Relaxed surfaces of CdGa2Te4 (I-4)

Miller indices refer to the conventional cell with roughly a = 6.2 Å, c = 12.0 Å. A slab's termination, or an adsorbate's site, needn't be the most stable one. Unless it was free, the lattice is the bulk crystal's, which may come from another functional.

A (101) slab (3 Cd, 6 Ga and 12 Te atoms), relaxed in r2SCAN with the first 7 atoms held:
21
Lattice="6.2277 0 0 -3.1138 6.6905 0 0 0 29.4991" pbc="T T F"
Te 1.523 6.025 12.702
Cd 3.114 3.792 13.451
Te 1.412 1.611 14.101
Ga 0 6.413 14.829
Te -1.523 4.441 15.715
Ga 0 2.343 16.207
Te 4.816 0.193 16.797
Te 4.423 2.159 7.052
Cd 5.859 0.33 8.449
Te 1.423 4.53 8.582
Ga 3.196 2.659 9.217
Te 1.677 0.713 10.306
Ga -0.02 5.22 10.66
Te -1.423 3.108 11.313
Te 1.492 3.122 18.269
Cd 3.157 0.961 18.935
Te -1.598 5.371 19.539
Ga 0.034 3.429 20.426
Ga 2.767 5.908 21.186
Te 4.681 1.503 21.345
Te 1.533 4.09 22.455

A (100) slab (4 Cd, 8 Ga and 16 Te atoms), relaxed in r2SCAN:
28
Lattice="6.2277 0 0 0 11.8434 0 0 0 27.125" pbc="T T F"
Te 4.425 1.379 7.026
Te 1.64 4.532 7.319
Ga 3.166 2.879 8.632
Cd 5.885 0.527 9.13
Ga 0.379 5.448 9.29
Te 1.481 7.593 10.262
Te 4.716 4.215 10.45
Te 4.567 10.212 10.471
Te 1.7 1.698 10.586
Cd 3.122 5.984 11.989
Ga 3.094 11.804 11.981
Ga 6.224 8.894 12.05
Te 4.632 1.605 13.402
Te 1.412 4.312 13.564
Te 1.702 10.233 13.561
Te 4.71 7.527 13.723
Cd 6.219 0.062 15.136
Ga 3.118 2.973 15.075
Ga 0.02 5.883 15.144
Te 1.414 7.62 16.539
Te 4.775 4.29 16.654
Te 4.625 10.137 16.675
Te 1.633 1.671 16.863
Ga 2.735 11.37 17.835
Cd 3.457 6.449 17.995
Ga 6.175 8.801 18.493
Te 1.474 10.454 19.806
Te 4.917 7.301 20.099

A (101) slab (3 Cd, 6 Ga and 12 Te atoms), relaxed in r2SCAN with the first 9 atoms held:
21
Lattice="6.2277 0 0 -3.1138 6.6905 0 0 0 30.2658" pbc="T T F"
Cd 3.114 3.792 12.052
Te 1.412 1.611 12.702
Ga 0 6.413 13.43
Te -1.523 4.441 14.315
Ga 0 2.343 14.808
Te 4.816 0.193 15.398
Te 1.523 3.126 16.815
Cd 3.114 0.894 17.564
Te -1.702 5.403 18.214
Te 1.62 4.639 7.356
Te 1.518 0.494 8.425
Ga 2.739 2.696 8.546
Ga -0.047 5.268 9.249
Te -1.343 3.031 9.977
Te 1.489 6.008 11.326
Ga -0.007 3.475 18.897
Te 4.673 1.537 19.856
Ga 3.177 6.185 20.338
Te 1.728 3.964 20.897
Cd -0.062 5.565 22.043
Te 0.898 0.183 22.717

A (103) slab (4 Cd, 8 Ga and 16 Te atoms), relaxed in r2SCAN with the first 11 atoms held:
28
Lattice="6.2277 0 0 -3.1138 11.0603 0 0 0 27.0734" pbc="T T F"
Ga 3.114 3.711 11.084
Te 1.591 5.775 11.703
Ga 3.114 7.926 11.917
Te 1.412 9.926 12.228
Cd 0 1.081 12.751
Te 4.637 3.39 13.215
Te -1.412 7.354 13.859
Ga 0 9.511 14.418
Te 1.591 0.515 15.037
Ga 3.114 2.666 15.252
Te 1.412 4.666 15.562
Te 1.544 6.923 7.007
Te 4.847 0.077 7.683
Ga 2.663 8.797 8.204
Te 4.545 4.077 8.844
Ga -0.3 1.894 9.069
Cd 0.115 6.305 9.314
Te -1.597 8.631 9.881
Te 1.78 1.469 10.517
Cd 3.123 6.815 16.129
Te 1.565 9.196 16.527
Te 4.819 2.128 17.177
Ga 0.092 4.265 17.86
Ga -0.36 8.615 18.182
Te -1.534 6.324 18.426
Cd 2.643 1.714 18.963
Te -1.446 10.288 19.637
Te 1.363 3.886 20.009

A (102) slab (5 Cd, 10 Ga and 20 Te atoms), relaxed in r2SCAN with the first 7 atoms held:
35
Lattice="6.2277 0 0 0 17.1873 0 0 0 23.2997" pbc="T T F"
Te 1.702 3.679 11.481
Te 1.412 12.224 11.528
Ga 3.114 5.905 11.612
Ga 3.114 10.201 11.612
Cd 3.114 14.498 11.612
Te 1.523 16.853 11.619
Te 1.591 8.05 11.818
Te 1.854 12.565 6.693
Te 1.48 8.35 6.986
Te 1.18 4.002 7.078
Te 1.474 16.673 7.263
Ga 2.66 10.372 7.794
Ga 2.863 14.557 7.838
Cd 2.762 1.982 7.897
Te 4.483 5.885 9.35
Ga 0.053 3.952 9.363
Cd 0.068 8.096 9.365
Te 4.92 14.436 9.374
Te 4.611 10.526 9.477
Ga 6.202 16.753 9.477
Te 4.77 1.723 9.764
Te 4.609 1.39 13.551
Te 4.808 10.048 13.61
Cd 6.224 3.697 13.736
Te 4.71 6.073 13.748
Ga 0.051 12.277 13.847
Ga 0.007 16.409 13.774
Te 4.628 14.374 14.013
Ga 2.736 1.398 15.261
Ga 2.865 5.836 15.526
Cd 2.686 9.977 15.469
Te 1.492 16.501 15.915
Te 1.645 3.592 16.131
Te 1.251 12.213 16.075
Te 1.919 7.676 16.845
